Relaxed structures from a DFT study of Ta at the coincidence interface of Ru(0001) with Si-terminated 3C-SiC(111)

They can include metastable forms and reference structures, such as a clean host or a free molecule. Learned potentials proposed many of the starting structures, and made any amorphous part.

A slab (C36Ru84Si36Ta, net moment 3.8 μB), relaxed in r2SCAN with the first 30 atoms held:
157
Lattice="8.1126 4.6838 0 -8.1126 4.6838 0 0 0 35.72" pbc="T T F"
Si 0.049 0.054 14.022
Si -2.673 1.611 14.022
Si 2.736 1.611 14.022
Si -5.365 3.158 14.022
Si 0.044 3.159 14.022
Si 5.453 3.158 14.022
Si -2.655 4.737 14.022
Si 2.754 4.737 14.022
Si 0.032 6.295 14.022
C 0.943 1.608 14.496
C -1.761 6.291 14.496
C 3.647 6.291 14.496
C -1.761 3.169 14.671
C 3.648 3.169 14.671
C -4.466 4.73 14.707
C 0.943 4.73 14.707
C 6.351 4.73 14.707
C 0.943 7.853 14.671
Ru -1.768 1.61 16.535
Ru -5.817 3.943 16.535
Ru -0.408 3.943 16.535
Ru 5 3.943 16.535
Ru -3.108 3.953 16.535
Ru 2.301 3.953 16.535
Ru -4.472 6.295 16.535
Ru 0.937 6.294 16.535
Ru -0.404 8.637 16.535
Ru 0.943 1.608 16.589
Ru -1.761 6.291 16.589
Ru 3.647 6.291 16.589
Ta 0.943 1.608 4.772
Si 0.038 0.04 6.471
Si -2.637 1.608 6.491
Si 2.754 1.607 6.471
Si -5.379 3.191 6.491
Si 0.038 3.176 6.471
Si 5.448 3.173 6.512
Si -2.665 4.726 6.512
Si 2.733 4.708 6.491
Si 0.046 6.291 6.513
C 3.647 6.292 7.046
C 0.943 1.608 7.149
C -1.761 3.175 7.098
C 3.652 3.166 7.098
C -4.46 4.734 7.099
C 0.938 4.733 7.099
C 6.352 4.724 7.099
C -1.761 6.292 7.087
C 0.938 7.85 7.098
Si 0.943 1.608 8.99
Si -1.76 3.168 9
Si 3.646 3.168 9
Si -4.466 4.731 9.001
Si 0.943 4.729 9.001
Si 6.353 4.731 9.001
Si -1.761 6.292 8.996
Si 3.647 6.292 8.975
Si 0.943 7.854 9
C -0.857 1.608 9.613
C -3.567 3.163 9.602
C 1.843 3.166 9.613
C -6.27 4.733 9.613
C -0.862 4.733 9.609
C 4.545 4.735 9.602
C -3.56 6.292 9.609
C 1.851 6.292 9.602
C -0.861 7.849 9.609
Si -0.857 1.608 11.506
Si -3.567 3.163 11.503
Si 1.843 3.167 11.506
Si -6.27 4.732 11.507
Si -0.861 4.732 11.507
Si 4.545 4.735 11.503
Si -3.561 6.292 11.507
Si 1.851 6.292 11.503
Si -0.861 7.85 11.507
C 0.032 0.034 12.117
C -2.648 1.605 12.117
C 2.762 1.606 12.118
C -5.372 3.183 12.117
C 0.036 3.184 12.117
C 5.444 3.184 12.115
C -2.673 4.717 12.115
C 2.736 4.718 12.117
C 0.059 6.289 12.115
Ru -3.104 2.396 18.617
Ru -0.419 2.393 18.618
Ru 2.305 2.396 18.617
Ru -7.167 4.719 18.618
Ru -4.465 4.731 18.621
Ru -1.758 4.719 18.618
Ru 0.943 4.731 18.621
Ru 3.65 4.719 18.618
Ru 6.352 4.731 18.621
Ru -3.123 7.077 18.618
Ru -0.399 7.08 18.617
Ru 2.285 7.077 18.618
Ru -1.76 1.608 20.745
Ru -5.818 3.949 20.746
Ru -3.113 3.949 20.745
Ru -0.41 3.949 20.746
Ru 2.295 3.95 20.745
Ru 4.999 3.949 20.746
Ru -4.464 6.292 20.745
Ru 0.944 6.292 20.745
Ru -0.409 8.633 20.745
Ru 0.943 1.608 20.759
Ru -1.762 6.291 20.759
Ru 3.647 6.291 20.759
Ru -3.11 2.39 22.89
Ru -0.412 2.39 22.89
Ru 2.298 2.39 22.89
Ru -7.17 4.727 22.89
Ru -4.466 4.73 22.895
Ru -1.762 4.727 22.89
Ru 0.943 4.73 22.895
Ru 3.647 4.727 22.89
Ru 6.351 4.73 22.895
Ru -3.116 7.074 22.89
Ru -0.406 7.074 22.89
Ru 2.292 7.074 22.89
Ru -1.761 1.609 25.027
Ru 0.943 1.608 25.026
Ru -5.817 3.949 25.027
Ru -3.112 3.95 25.027
Ru -0.409 3.95 25.027
Ru 2.296 3.95 25.027
Ru 4.999 3.949 25.027
Ru -4.465 6.293 25.027
Ru -1.761 6.292 25.026
Ru 0.943 6.293 25.027
Ru 3.647 6.292 25.026
Ru -0.408 8.633 25.027
Ru -3.111 2.389 27.163
Ru -0.406 2.39 27.163
Ru 2.297 2.389 27.163
Ru -7.167 4.732 27.163
Ru -4.463 4.732 27.165
Ru -1.759 4.732 27.163
Ru 0.946 4.732 27.165
Ru 3.649 4.732 27.163
Ru 6.354 4.732 27.165
Ru -3.111 7.074 27.163
Ru -0.407 7.073 27.163
Ru 2.298 7.074 27.163
Ru -1.758 1.61 29.208
Ru 0.945 1.609 29.211
Ru -5.815 3.951 29.208
Ru -3.11 3.95 29.208
Ru -0.407 3.951 29.208
Ru 2.298 3.95 29.208
Ru 5.001 3.951 29.208
Ru -4.462 6.294 29.208
Ru -1.759 6.293 29.211
Ru 0.946 6.294 29.208
Ru 3.649 6.293 29.211
Ru -0.406 8.634 29.208

A slab (C36Ru84Si36Ta, net moment 3.9 μB), relaxed in r2SCAN with the first 30 atoms held:
157
Lattice="8.1126 4.6838 0 -8.1126 4.6838 0 0 0 35.72" pbc="T T F"
Si 0.049 0.054 14.022
Si -2.673 1.611 14.022
Si 2.736 1.611 14.022
Si -5.365 3.158 14.022
Si 0.044 3.159 14.022
Si 5.453 3.158 14.022
Si -2.655 4.737 14.022
Si 2.754 4.737 14.022
Si 0.032 6.295 14.022
C 0.943 1.608 14.496
C -1.761 6.291 14.496
C 3.647 6.291 14.496
C -1.761 3.169 14.671
C 3.648 3.169 14.671
C -4.466 4.73 14.707
C 0.943 4.73 14.707
C 6.351 4.73 14.707
C 0.943 7.853 14.671
Ru -1.768 1.61 16.535
Ru -5.817 3.943 16.535
Ru -0.408 3.943 16.535
Ru 5 3.943 16.535
Ru -3.108 3.953 16.535
Ru 2.301 3.953 16.535
Ru -4.472 6.295 16.535
Ru 0.937 6.294 16.535
Ru -0.404 8.637 16.535
Ru 0.943 1.608 16.589
Ru -1.761 6.291 16.589
Ru 3.647 6.291 16.589
Si 0.957 7.829 5.022
Ta -0.251 0.55 5.968
Si -2.606 1.632 6.384
Si -0.008 3.135 6.38
Si 2.754 4.715 6.445
Si 2.719 1.591 6.548
Si -5.384 3.146 6.537
Si 5.479 3.187 6.55
Si -2.651 4.708 6.509
Si 0.071 6.294 6.537
C 0.945 4.702 7.014
C 3.671 6.276 7.008
C -1.769 3.183 7.146
C 3.655 3.157 7.067
C -4.471 4.713 7.073
C -1.743 6.288 7.067
C 0.948 7.843 7.125
C 0.962 1.653 7.195
C 6.303 4.738 7.204
Si 0.94 1.602 9.033
Si -1.761 3.169 9.005
Si 3.647 3.169 8.995
Si -4.469 4.719 9.002
Si 0.943 4.719 8.958
Si 6.357 4.729 9.042
Si -1.75 6.289 8.995
Si 3.657 6.285 8.952
Si 0.926 7.882 8.981
C -0.857 1.611 9.635
C -3.57 3.157 9.604
C 1.846 3.171 9.608
C -6.267 4.731 9.624
C -0.853 4.734 9.604
C 4.54 4.733 9.608
C -3.557 6.287 9.591
C 1.846 6.296 9.564
C -0.861 7.844 9.624
Si -0.857 1.61 11.52
Si -3.57 3.161 11.502
Si 1.845 3.173 11.506
Si -6.268 4.729 11.513
Si -0.855 4.735 11.502
Si 4.54 4.735 11.507
Si -3.559 6.29 11.501
Si 1.848 6.292 11.483
Si -0.859 7.845 11.513
C 0.032 0.033 12.121
C -2.65 1.604 12.119
C 2.763 1.607 12.113
C -5.374 3.179 12.115
C 0.038 3.186 12.119
C 5.442 3.183 12.113
C -2.671 4.716 12.109
C 2.733 4.722 12.115
C 0.062 6.288 12.116
Ru -3.103 2.396 18.617
Ru -0.419 2.393 18.618
Ru 2.305 2.396 18.617
Ru -7.166 4.719 18.618
Ru -4.464 4.732 18.62
Ru -1.758 4.719 18.618
Ru 0.944 4.731 18.621
Ru 3.65 4.719 18.618
Ru 6.352 4.731 18.62
Ru -3.123 7.077 18.618
Ru -0.399 7.08 18.617
Ru 2.285 7.077 18.618
Ru -1.759 1.609 20.745
Ru -5.817 3.95 20.746
Ru -3.112 3.95 20.745
Ru -0.409 3.95 20.746
Ru 2.296 3.95 20.745
Ru 5 3.95 20.746
Ru -4.463 6.293 20.745
Ru 0.945 6.293 20.745
Ru -0.408 8.634 20.745
Ru 0.944 1.609 20.759
Ru -1.76 6.292 20.759
Ru 3.648 6.292 20.759
Ru -3.109 2.391 22.89
Ru -0.41 2.391 22.89
Ru 2.3 2.391 22.89
Ru -7.169 4.728 22.89
Ru -4.464 4.731 22.895
Ru -1.76 4.728 22.89
Ru 0.944 4.731 22.895
Ru 3.648 4.728 22.89
Ru 6.353 4.731 22.895
Ru -3.115 7.075 22.89
Ru -0.405 7.075 22.89
Ru 2.294 7.075 22.89
Ru -1.758 1.61 25.027
Ru 0.946 1.609 25.026
Ru -5.815 3.951 25.027
Ru -3.11 3.951 25.027
Ru -0.407 3.951 25.027
Ru 2.299 3.951 25.027
Ru 5.002 3.951 25.027
Ru -4.463 6.294 25.027
Ru -1.759 6.293 25.026
Ru 0.946 6.294 25.027
Ru 3.65 6.293 25.026
Ru -0.405 8.635 25.027
Ru -3.108 2.391 27.163
Ru -0.404 2.392 27.163
Ru 2.3 2.391 27.163
Ru -7.164 4.734 27.163
Ru -4.46 4.734 27.165
Ru -1.756 4.734 27.163
Ru 0.949 4.734 27.165
Ru 3.652 4.734 27.163
Ru 6.357 4.734 27.165
Ru -3.108 7.076 27.163
Ru -0.404 7.075 27.163
Ru 2.301 7.076 27.163
Ru -1.755 1.612 29.208
Ru 0.948 1.611 29.211
Ru -5.812 3.953 29.208
Ru -3.107 3.952 29.208
Ru -0.404 3.953 29.208
Ru 2.301 3.952 29.208
Ru 5.004 3.953 29.208
Ru -4.459 6.296 29.208
Ru -1.756 6.295 29.211
Ru 0.949 6.296 29.208
Ru 3.653 6.295 29.211
Ru -0.403 8.636 29.208
